Relaxed crystal structures

CaCuNiTe3 (P4/nmm), relaxed in r2SCAN:
{"group": "P4/nmm", "origin": 2, "cell": {"a": 4.12, "c": 19.679}, "sites": [["Ca", "2c", 0.25, 0.25, 0.2446], ["Cu", "2a", 0.75, 0.25, 0], ["Ni", "2b", 0.75, 0.25, 0.5], ["Te", "2c", 0.25, 0.25, 0.0809], ["Te", "2c", 0.25, 0.25, 0.4283], ["Te", "2c", 0.25, 0.25, 0.7129]]}

CaCuNiTe3 (Cmcm), relaxed in r2SCAN:
{"group": "Cmcm", "cell": {"a": 4.104, "b": 12.846, "c": 10.79}, "sites": [["Ca", "4c", 0, 0.7653, 0.25], ["Ni", "4a", 0, 0, 0], ["Cu", "4c", 0, 0.4513, 0.25], ["Te", "4c", 0, 0.0701, 0.25], ["Te", "8f", 0, 0.3652, 0.0358]]}

CaCuNiTe3 (P3m1), relaxed in r2SCAN:
{"group": "P3m1", "cell": {"a": 4.173, "c": 10.264}, "sites": [["Te", "1a", 0, 0, 0], ["Ca", "1c", "2/3", "1/3", 0.183], ["Te", "1b", "1/3", "2/3", 0.3883], ["Ni", "1a", 0, 0, 0.5128], ["Te", "1c", "2/3", "1/3", 0.6654], ["Cu", "1a", 0, 0, 0.7589]]}

CaCuNiTe3 (P3), relaxed in r2SCAN:
{"group": "P3", "cell": {"a": 7.791, "c": 35.384}, "sites": [["Te", "1a", 0, 0, 0.996], ["Te", "3d", 0.5047, -0.0022, 0.0018], ["Ca", "1a", 0, 0, 0.0786], ["Ca", "1b", "1/3", "2/3", 0.0629], ["Ca", "1c", "2/3", "1/3", 0.0618], ["Te", "3d", 0.3414, 0.0003, 0.1196], ["Ca", "3d", 0.667, -0.0001, 0.1727], ["Te", "1a", 0, 0, 0.2243], ["Te", "1b", "1/3", "2/3", 0.2242], ["Te", "1c", "2/3", "1/3", 0.2242], ["Ca", "3d", 0.333, 0, 0.277], ["Te", "3d", 0.6626, 0.0005, 0.3286], ["Ca", "1a", 0, 0, 0.3774], ["Ca", "1b", "1/3", "2/3", 0.3825], ["Ca", "1c", "2/3", "1/3", 0.3835], ["Te", "3d", 0.3224, -0.0025, 0.4345], ["Cu", "3d", 0.6625, 0.0083, 0.4614], ["Cu", "1a", 0, 0, 0.4643], ["Te", "1a", 0, 0, 0.5353], ["Te", "3d", 0.5257, 0.0009, 0.5306], ["Ni", "1c", "2/3", "1/3", 0.5667], ["Ni", "3d", 0.1593, 0.3352, 0.5689], ["Te", "1b", "1/3", "2/3", 0.606], ["Te", "3d", 0.8337, 0.6606, 0.6055], ["Te", "1a", 0, 0, 0.6942], ["Te", "3d", 0.498, 0.0003, 0.6945], ["Ni", "1b", "1/3", "2/3", 0.7247], ["Ni", "3d", 0.8358, 0.6672, 0.7248], ["Ni", "1a", 0, 0, 0.7649], ["Ni", "3d", 0.4993, 0.0005, 0.7651], ["Te", "1b", "1/3", "2/3", 0.7949], ["Te", "3d", 0.8347, 0.667, 0.7952], ["Te", "1c", "2/3", "1/3", 0.8928], ["Te", "3d", 0.1667, 0.3385, 0.8912], ["Cu", "1a", 0, 0, 0.9229], ["Cu", "3d", 0.5023, -0.0013, 0.9267], ["Cu", "1c", "2/3", "1/3", 0.9651], ["Cu", "3d", 0.1643, 0.3364, 0.9636]]}

CaCuNiTe3 (P1), relaxed in r2SCAN:
{"group": "P1", "cell": {"a": 7.685, "b": 7.687, "c": 34.375, "alpha": 87.89, "beta": 88.75, "gamma": 60.32}, "sites": [["Ca", "1a", 0, 0, 0], ["Ca", "1a", 0.0003, 0.3142, 0.1084], ["Ca", "1a", 0.0026, 0.6832, 0.892], ["Ca", "1a", 0.3321, 0.6496, 0.1084], ["Ca", "1a", 0.3326, 0.9648, 0.2085], ["Ca", "1a", 0.3337, 0.3328, 0], ["Ca", "1a", 0.3368, 0.0154, 0.8917], ["Ca", "1a", 0.6631, 0.2968, 0.2234], ["Ca", "1a", 0.6653, 0.9816, 0.1084], ["Ca", "1a", 0.6667, 0.3521, 0.8918], ["Ca", "1a", 0.6679, 0.6656, 0], ["Ca", "1a", 0.9972, 0.6306, 0.2201], ["Cu", "1a", 0.1385, 0.2347, 0.7258], ["Cu", "1a", 0.1523, 0.21, 0.794], ["Cu", "1a", 0.1605, 0.8928, 0.7557], ["Cu", "1a", 0.1628, 0.5508, 0.7644], ["Cu", "1a", 0.3278, 0.6992, 0.814], ["Cu", "1a", 0.4738, 0.2128, 0.7558], ["Cu", "1a", 0.486, 0.8792, 0.7677], ["Cu", "1a", 0.4954, 0.5429, 0.7552], ["Cu", "1a", 0.6832, 0.0274, 0.811], ["Cu", "1a", 0.8176, 0.2062, 0.7621], ["Cu", "1a", 0.818, 0.8783, 0.7482], ["Cu", "1a", 0.8315, 0.5293, 0.7651], ["Ni", "1a", 0.1472, 0.7282, 0.6473], ["Ni", "1a", 0.1543, 0.2134, 0.6483], ["Ni", "1a", 0.154, 0.2523, 0.4868], ["Ni", "1a", 0.1542, 0.7535, 0.4872], ["Ni", "1a", 0.1574, 0.7799, 0.3306], ["Ni", "1a", 0.1597, 0.2818, 0.3307], ["Ni", "1a", 0.6453, 0.7266, 0.6457], ["Ni", "1a", 0.6466, 0.2287, 0.6469], ["Ni", "1a", 0.6536, 0.2527, 0.4877], ["Ni", "1a", 0.6537, 0.7529, 0.4873], ["Ni", "1a", 0.6599, 0.2803, 0.3281], ["Ni", "1a", 0.6611, 0.7784, 0.3306], ["Te", "1a", 0.0009, 0.3416, 0.9466], ["Te", "1a", 0.0021, 0.0266, 0.8393], ["Te", "1a", 0.3074, 0.398, 0.6117], ["Te", "1a", 0.3156, 0.8937, 0.6077], ["Te", "1a", 0.3225, 0.4665, 0.2862], ["Te", "1a", 0.3222, 0.9253, 0.4494], ["Te", "1a", 0.3234, 0.4241, 0.4492], ["Te", "1a", 0.3266, 0.9525, 0.2958], ["Te", "1a", 0.3331, 0.3113, 0.1637], ["Te", "1a", 0.3332, 0.9904, 0.0549], ["Te", "1a", 0.335, 0.6746, 0.9466], ["Te", "1a", 0.3355, 0.3566, 0.8376], ["Te", "1a", 0.4821, 0.5541, 0.6826], ["Te", "1a", 0.4848, 0.0521, 0.6874], ["Te", "1a", 0.4846, 0.582, 0.5251], ["Te", "1a", 0.4855, 0.0792, 0.525], ["Te", "1a", 0.4903, 0.1134, 0.3698], ["Te", "1a", 0.4982, 0.6023, 0.3698], ["Te", "1a", 0.6664, 0.3238, 0.0551], ["Te", "1a", 0.6677, 0.0083, 0.9465], ["Te", "1a", 0.6702, 0.6326, 0.1636], ["Te", "1a", 0.6733, 0.6914, 0.8363], ["Te", "1a", 0.8141, 0.9002, 0.6092], ["Te", "1a", 0.8188, 0.4258, 0.4491], ["Te", "1a", 0.8194, 0.9486, 0.286], ["Te", "1a", 0.8224, 0.9269, 0.4494], ["Te", "1a", 0.8267, 0.3953, 0.6103], ["Te", "1a", 0.8402, 0.447, 0.2864], ["Te", "1a", 0.9577, 0.5953, 0.6957], ["Te", "1a", 0.9777, 0.0511, 0.6882], ["Te", "1a", 0.9869, 0.0813, 0.5251], ["Te", "1a", 0.9874, 0.5783, 0.5249], ["Te", "1a", 0.9876, 0.1051, 0.3698], ["Te", "1a", 0.9916, 0.6071, 0.3696], ["Te", "1a", 0.9919, 0.9747, 0.1638], ["Te", "1a", 0.9999, 0.6573, 0.0551]]}

CaCuNiTe3 (P3), relaxed in r2SCAN:
{"group": "P3", "cell": {"a": 7.853, "c": 31.769}, "sites": [["Te", "1a", 0, 0, 0.997], ["Te", "3d", 0.5168, 0.0196, 0.0035], ["Ca", "1a", 0, 0, 0.0895], ["Ca", "1b", "1/3", "2/3", 0.0671], ["Ca", "1c", "2/3", "1/3", 0.0751], ["Te", "3d", 0.3404, -0.0031, 0.1335], ["Ca", "3d", 0.6669, -0.0001, 0.1932], ["Te", "1a", 0, 0, 0.2492], ["Te", "1b", "1/3", "2/3", 0.2493], ["Te", "1c", "2/3", "1/3", 0.2493], ["Ca", "3d", 0.3339, 0.0009, 0.3085], ["Te", "3d", 0.6574, -0.0129, 0.3653], ["Ca", "1a", 0, 0, 0.4241], ["Ca", "1c", "2/3", "1/3", 0.417], ["Cu", "1b", "1/3", "2/3", 0.3964], ["Te", "1b", "1/3", "2/3", 0.4783], ["Te", "3d", 0.8175, 0.6466, 0.488], ["Cu", "3d", 0.1753, 0.3398, 0.5177], ["Ni", "3d", 0.8371, 0.6763, 0.5662], ["Te", "1c", "2/3", "1/3", 0.5946], ["Te", "3d", 0.1766, 0.3514, 0.5983], ["Cu", "1a", 0, 0, 0.6244], ["Ni", "1b", "1/3", "2/3", 0.6466], ["Cu", "1c", "2/3", "1/3", 0.675], ["Te", "1a", 0, 0, 0.7039], ["Te", "3d", 0.4855, 0.9709, 0.6983], ["Ni", "3d", 0.1661, 0.3322, 0.7439], ["Te", "1b", "1/3", "2/3", 0.7828], ["Te", "3d", 0.8484, 0.6966, 0.7903], ["Cu", "1c", "2/3", "1/3", 0.8141], ["Ni", "1a", 0, 0, 0.843], ["Cu", "1b", "1/3", "2/3", 0.8612], ["Te", "1c", "2/3", "1/3", 0.8948], ["Te", "3d", 0.1589, 0.3217, 0.8892], ["Ni", "3d", 0.4976, 0.9909, 0.9237], ["Cu", "3d", 0.1682, 0.3477, 0.9695]]}

CaCuNiTe3 (Pm), relaxed in r2SCAN:
{"group": "Pm", "cell": {"a": 6.437, "b": 12.251, "c": 24.837, "beta": 91.34}, "sites": [["Ca", "1a", 0, 0, 0], ["Ca", "1b", -0.0011, 0.5, 0.0016], ["Ca", "2c", 0.4995, 0.2495, 0.0007], ["Te", "1a", 0.4998, 0, -0.0013], ["Te", "1b", 0.4987, 0.5, -0.0005], ["Te", "2c", -0.0008, 0.2507, -0.0017], ["Te", "1a", 0.0109, 0, 0.1289], ["Te", "1b", 0.0108, 0.5, 0.1317], ["Te", "2c", 0.5107, 0.2496, 0.1301], ["Ca", "1a", 0.5106, 0, 0.1258], ["Ca", "1b", 0.5103, 0.5, 0.1261], ["Ca", "2c", 0.0102, 0.25, 0.1252], ["Te", "1a", -0.0113, 0, 0.8704], ["Te", "1b", -0.0136, 0.5, 0.8677], ["Te", "2c", 0.4877, 0.2501, 0.869], ["Ca", "1a", 0.4875, 0, 0.872], ["Ca", "1b", 0.486, 0.5, 0.8742], ["Ca", "2c", -0.0136, 0.2479, 0.8715], ["Te", "1a", 0.276, 0, 0.2866], ["Te", "1a", 0.7759, 0, 0.2868], ["Te", "2c", 0.2768, 0.3334, 0.2865], ["Te", "2c", 0.7764, 0.3332, 0.2866], ["Cu", "1b", 0.2849, 0.5, 0.3521], ["Cu", "1b", 0.7793, 0.5, 0.3517], ["Cu", "2c", 0.2816, 0.1668, 0.3521], ["Cu", "2c", 0.782, 0.1667, 0.352], ["Cu", "1a", 0.5323, 0, 0.3736], ["Cu", "1a", 1.0361, 0, 0.3743], ["Cu", "2c", 0.5325, 0.333, 0.374], ["Cu", "2c", 1.0356, 0.3336, 0.3732], ["Te", "1b", 0.5425, 0.5, 0.4393], ["Te", "1b", 1.0385, 0.5, 0.4385], ["Te", "2c", 0.5415, 0.1665, 0.4393], ["Te", "2c", 1.0383, 0.1672, 0.4391], ["Te", "1a", 0.7779, 0, 0.5846], ["Te", "2c", 0.7793, 0.329, 0.5842], ["Te", "1b", 0.2792, 0.5, 0.5851], ["Te", "2c", 0.2765, 0.1625, 0.5868], ["Ni", "1a", 0.4402, 0, 0.6305], ["Ni", "2c", 0.4329, 0.331, 0.6256], ["Ni", "1b", 0.929, 0.5, 0.6237], ["Ni", "2c", 0.9328, 0.164, 0.6292], ["Ni", "1a", 0.7856, 0, 0.6868], ["Ni", "2c", 0.784, 0.3315, 0.6841], ["Ni", "1b", 0.2859, 0.5, 0.6841], ["Ni", "2c", 0.2824, 0.1638, 0.6869], ["Te", "1a", 0.4427, 0, 0.7317], ["Te", "2c", 0.4388, 0.3319, 0.7252], ["Te", "1b", 0.9374, 0.5, 0.7227], ["Te", "2c", 0.9392, 0.1669, 0.7304]]}

CaCuNiTe3 (P1), relaxed in r2SCAN:
{"group": "P1", "cell": {"a": 7.716, "b": 7.718, "c": 39.039, "alpha": 93.77, "beta": 85.33, "gamma": 120}, "sites": [["Te", "1a", 0, 0, 0], ["Te", "1a", 0.5088, 0.0068, -0.0023], ["Te", "1a", -0.0064, 0.5003, -0.0023], ["Te", "1a", 0.5004, 0.4921, -0.0023], ["Ca", "1a", 0.3162, 0.6758, 0.0535], ["Cu", "1a", 0.6365, 0.3492, 0.0933], ["Cu", "1a", 0.9766, 0.0123, 0.0725], ["Te", "1a", 0.296, 0.024, 0.0965], ["Te", "1a", 0.9612, 0.336, 0.0965], ["Te", "1a", 0.6492, 0.6891, 0.0965], ["Ca", "1a", 0.6183, 0.0206, 0.1453], ["Ca", "1a", 0.9569, 0.6941, 0.1453], ["Ca", "1a", 0.2834, 0.3593, 0.1453], ["Te", "1a", 0.9369, 0.0328, 0.1938], ["Te", "1a", 0.2705, 0.6996, 0.1938], ["Te", "1a", 0.6039, 0.366, 0.1933], ["Ca", "1a", 0.2553, 0.0418, 0.2409], ["Ca", "1a", 0.921, 0.3739, 0.2409], ["Ca", "1a", 0.5888, 0.7068, 0.2409], ["Te", "1a", 0.5723, 0.0488, 0.2893], ["Te", "1a", 0.9061, 0.7157, 0.2892], ["Te", "1a", 0.2392, 0.3825, 0.2892], ["Ca", "1a", 0.8899, 0.0569, 0.3365], ["Ca", "1a", 0.2242, 0.7242, 0.3365], ["Ca", "1a", 0.5572, 0.3899, 0.3365], ["Te", "1a", 0.2041, 0.0659, 0.3849], ["Te", "1a", 0.8792, 0.4024, 0.3849], ["Te", "1a", 0.5407, 0.7273, 0.3849], ["Ca", "1a", 0.527, 0.0727, 0.429], ["Ca", "1a", 0.8589, 0.74, 0.433], ["Ca", "1a", 0.1919, 0.4068, 0.434], ["Te", "1a", 0.8333, 0.079, 0.482], ["Te", "1a", 0.5123, 0.4081, 0.482], ["Te", "1a", 0.1831, 0.7579, 0.482], ["Cu", "1a", 0.162, 0.0931, 0.5061], ["Cu", "1a", 0.4944, 0.7386, 0.506], ["Cu", "1a", 0.8488, 0.4254, 0.506], ["Cu", "1a", 0.5007, 0.0862, 0.509], ["Te", "1a", 0.4793, 0.0968, 0.5737], ["Te", "1a", 0.0055, 0.0968, 0.5696], ["Te", "1a", 0.4804, 0.6209, 0.5696], ["Te", "1a", -0.0438, 0.5717, 0.5696], ["Ni", "1a", 0.1362, 0.4354, 0.6029], ["Ni", "1a", 0.6281, 0.4375, 0.6049], ["Ni", "1a", 0.1338, 0.9263, 0.605], ["Ni", "1a", 0.6452, 0.9432, 0.605], ["Te", "1a", 0.7912, 0.7745, 0.639], ["Te", "1a", 0.2924, 0.7686, 0.6385], ["Te", "1a", 0.7972, 0.2818, 0.6385], ["Te", "1a", 0.2844, 0.2737, 0.6385], ["Te", "1a", 0.0931, -0.0484, 0.7212], ["Te", "1a", 0.5954, -0.0448, 0.7214], ["Te", "1a", 0.0941, 0.4544, 0.7213], ["Te", "1a", 0.5912, 0.4536, 0.7214], ["Ni", "1a", 0.4176, 0.627, 0.7498], ["Ni", "1a", 0.9157, 0.6234, 0.7494], ["Ni", "1a", 0.4173, 0.1248, 0.7495], ["Ni", "1a", 0.9198, 0.1256, 0.7494], ["Ni", "1a", 0.0724, -0.0353, 0.7856], ["Ni", "1a", 0.5706, -0.0366, 0.7859], ["Ni", "1a", 0.0729, 0.465, 0.7858], ["Ni", "1a", 0.571, 0.4647, 0.7859], ["Te", "1a", 0.3957, 0.6359, 0.8145], ["Te", "1a", 0.8961, 0.6359, 0.8137], ["Te", "1a", 0.3959, 0.136, 0.8138], ["Te", "1a", 0.8957, 0.1356, 0.8136], ["Te", "1a", 0.1906, 0.3017, 0.8997], ["Te", "1a", 0.7002, 0.3162, 0.8979], ["Te", "1a", 0.1937, 0.8251, 0.8997], ["Te", "1a", 0.7144, 0.8223, 0.8998], ["Ni", "1a", 0.0225, -0.0111, 0.9327], ["Cu", "1a", 0.5235, -0.0139, 0.9308], ["Cu", "1a", 0.0252, 0.4915, 0.9308], ["Cu", "1a", 0.5196, 0.4878, 0.9308], ["Cu", "1a", 0.1731, 0.3254, 0.9665], ["Cu", "1a", 0.6785, 0.3271, 0.9638], ["Cu", "1a", 0.18, 0.832, 0.9665], ["Cu", "1a", 0.6798, 0.8251, 0.9664]]}

CaCuNiTe3 (Ama2), relaxed in r2SCAN:
{"group": "Ama2", "cell": {"a": 5.228, "b": 13.967, "c": 8.711}, "sites": [["Cu", "4a", 0, 0, 0.152], ["Ni", "4a", 0, 0, 0.7863], ["Ca", "4b", 0.25, 0.6913, -0.0344], ["Te", "4b", 0.25, 0.1069, 0.9579], ["Te", "4b", 0.25, 0.853, 0.2453], ["Te", "4b", 0.25, 0.8586, 0.7005]]}

CaCuNiTe3 (P3), relaxed in r2SCAN:
{"group": "P3", "cell": {"a": 7.715, "c": 38.423}, "sites": [["Te", "1a", 0, 0, 0.002], ["Te", "3d", 0.5081, 0.0057, 0.9941], ["Ca", "1b", "1/3", "2/3", 0.0524], ["Cu", "1a", 0, 0, 0.0707], ["Cu", "1c", "2/3", "1/3", 0.0924], ["Te", "3d", 0.3283, 0.0074, 0.0952], ["Ca", "3d", 0.6658, 0.996, 0.1451], ["Te", "1a", 0, 0, 0.1937], ["Te", "1b", "1/3", "2/3", 0.1937], ["Te", "1c", "2/3", "1/3", 0.1932], ["Ca", "3d", 0.3339, 0.001, 0.2419], ["Te", "3d", 0.6663, 0.9995, 0.2903], ["Ca", "1a", 0, 0, 0.3387], ["Ca", "1b", "1/3", "2/3", 0.3389], ["Ca", "1c", "2/3", "1/3", 0.3385], ["Te", "3d", 0.3343, 0.0034, 0.3872], ["Ca", "3d", 0.6549, 0.9808, 0.4358], ["Te", "1a", 0, 0, 0.4842], ["Te", "1b", "1/3", "2/3", 0.492], ["Te", "1c", "2/3", "1/3", 0.4757], ["Cu", "3d", 0.3431, 0.0319, 0.5096], ["Cu", "1a", 0, 0, 0.551], ["Cu", "1c", "2/3", "1/3", 0.5403], ["Te", "1b", "1/3", "2/3", 0.5855], ["Te", "3d", 0.8105, 0.6523, 0.5776], ["Ni", "3d", 0.5008, 0.9978, 0.6178], ["Te", "1c", "2/3", "1/3", 0.6519], ["Te", "3d", 0.1842, 0.3642, 0.6565], ["Cu", "1a", 0, 0, 0.6768], ["Ni", "1b", "1/3", "2/3", 0.6988], ["Cu", "1c", "2/3", "1/3", 0.7184], ["Te", "1a", 0, 0, 0.743], ["Te", "3d", 0.486, 0.9707, 0.7408], ["Ni", "3d", 0.1657, 0.3323, 0.7786], ["Te", "1b", "1/3", "2/3", 0.8141], ["Te", "3d", 0.8492, 0.698, 0.8168], ["Cu", "1c", "2/3", "1/3", 0.8335], ["Ni", "1a", 0, 0, 0.8608], ["Ni", "1b", "1/3", "2/3", 0.8776], ["Te", "1c", "2/3", "1/3", 0.9002], ["Te", "3d", 0.1609, 0.3228, 0.8997], ["Ni", "3d", 0.5013, 0.0004, 0.9286], ["Cu", "3d", 0.1547, 0.3197, 0.966], ["Ni", "1c", "2/3", "1/3", 0.9665]]}

CaCuNiTe3 (P21/m), relaxed in r2SCAN:
{"group": "P2_1/m", "cell": {"a": 8.174, "b": 4.143, "c": 35.674, "beta": 94.45}, "sites": [["Ca", "2e", 0.0534, 0.25, 0.3959], ["Ca", "2e", 0.1397, 0.25, 0.2804], ["Ca", "2e", 0.4263, 0.25, 0.6066], ["Ca", "2e", 0.7452, 0.25, 0.501], ["Cu", "2e", 0.0999, 0.25, 0.6776], ["Cu", "2e", 0.3226, 0.25, 0.203], ["Cu", "2e", 0.8863, 0.25, 0.2048], ["Cu", "2e", 0.8838, 0.25, 0.7988], ["Ni", "2e", 0.1321, 0.25, 0.9722], ["Ni", "2e", 0.444, 0.25, 0.9543], ["Ni", "2e", 0.5801, 0.25, 0.0944], ["Ni", "2e", 0.5731, 0.25, 0.8289], ["Te", "2e", 0.0583, 0.25, 0.0394], ["Te", "2e", 0.0807, 0.25, 0.1533], ["Te", "2e", 0.0962, 0.25, 0.5511], ["Te", "2e", 0.1347, 0.25, 0.7534], ["Te", "2e", 0.2134, 0.25, 0.9043], ["Te", "2e", 0.4099, 0.25, 0.4458], ["Te", "2e", 0.5975, 0.25, 0.1652], ["Te", "2e", 0.5952, 0.25, 0.7564], ["Te", "2e", 0.6299, 0.25, 0.9016], ["Te", "2e", 0.6522, 0.25, 0.0121], ["Te", "2e", 0.7307, 0.25, 0.3386], ["Te", "2e", 0.7837, 0.25, 0.6556]]}
